Relaxed structures: P63/mmc Mg(0001) on R-3m PtCoO2(01-12)

4 cells of Mg(0001) on 2 of PtCoO2(01-12), with [1-100] along [2-1-10]; the film is strained by +3.5% and −2.0% in the plane and −0.3% along its normal. The learned potential PET-MAD placed the film on the substrate, for up to three pairs of terminations. DFT then relaxed up to 6 Å on each side of the interface, with the rest of the substrate held and the rest of the film rigid, and the same atoms of each slab alone.

The interface (Co10Mg20O20Pt10), relaxed in r2SCAN+rVV10:
60
Lattice="5.6307 0 0 0 6.1582 0 0 0 35.84" pbc="T T F"
O 1.41 2.413 6.798
O 4.225 2.413 6.798
Co 0.003 3.49 7.309
Co 2.818 3.49 7.309
Pt 1.409 0.534 7.353
Pt 4.224 0.534 7.353
O 1.41 4.723 7.765
O 4.226 4.723 7.765
O 0.001 3.092 9.113
O 2.816 3.092 9.113
Co 1.408 4.237 9.613
Co 4.223 4.237 9.613
Pt 2.814 1.155 9.657
Pt 5.63 1.155 9.657
O 0 5.376 10.151
O 2.816 5.376 10.151
O 1.409 3.728 11.441
O 4.224 3.728 11.441
Pt 1.408 1.792 11.963
Pt 4.223 1.792 11.963
Co 0 4.871 11.963
Co 2.815 4.871 11.963
O 1.407 6.024 12.485
O 4.224 6.024 12.485
O 0.003 4.372 13.788
O 2.819 4.375 13.782
Pt 0.004 2.428 14.292
Pt 2.818 2.427 14.271
Co 1.415 5.531 14.318
Co 4.224 5.532 14.318
O 0.005 0.52 14.828
O 2.82 0.526 14.809
O 1.431 5.002 16.136
O 4.22 5.002 16.134
Pt 1.415 3.062 16.704
Pt 4.229 3.06 16.691
Co 0.013 6.056 16.748
Co 2.829 6.1 16.782
O 1.398 1.106 17.418
O 4.258 1.11 17.418
Mg 2.828 1.721 18.724
Mg 5.589 4.005 18.788
Mg 2.759 4.64 18.818
Mg 0.015 0.888 18.944
Mg 3.891 0.41 21.405
Mg 1.152 2.163 21.4
Mg 3.959 3.495 21.385
Mg 1.1 5.225 21.404
Mg 0.101 0.512 23.973
Mg 2.916 2.052 23.973
Mg 0.101 3.591 23.973
Mg 2.916 5.131 23.973
Mg 3.917 0.508 26.558
Mg 1.102 2.047 26.558
Mg 3.917 3.587 26.558
Mg 1.102 5.127 26.558
Mg 0.102 0.514 29.163
Mg 2.917 2.053 29.163
Mg 0.102 3.593 29.163
Mg 2.917 5.132 29.163

The strained slab of P63/mmc Mg(0001) alone (Mg20), relaxed in r2SCAN+rVV10:
20
Lattice="5.6307 0 0 0 6.1582 0 0 0 24" pbc="T T F"
Mg 0.159 0.56 6.814
Mg 2.982 2.101 6.812
Mg 0.162 3.644 6.816
Mg 2.974 5.18 6.817
Mg 3.988 0.557 9.42
Mg 1.173 2.097 9.415
Mg 3.985 3.635 9.418
Mg 1.17 5.177 9.421
Mg 0.159 0.561 11.998
Mg 2.974 2.1 11.998
Mg 0.159 3.64 11.998
Mg 2.974 5.179 11.998
Mg 3.975 0.556 14.583
Mg 1.159 2.096 14.583
Mg 3.975 3.635 14.583
Mg 1.159 5.175 14.583
Mg 0.16 0.562 17.188
Mg 2.975 2.102 17.188
Mg 0.16 3.641 17.188
Mg 2.975 5.181 17.188
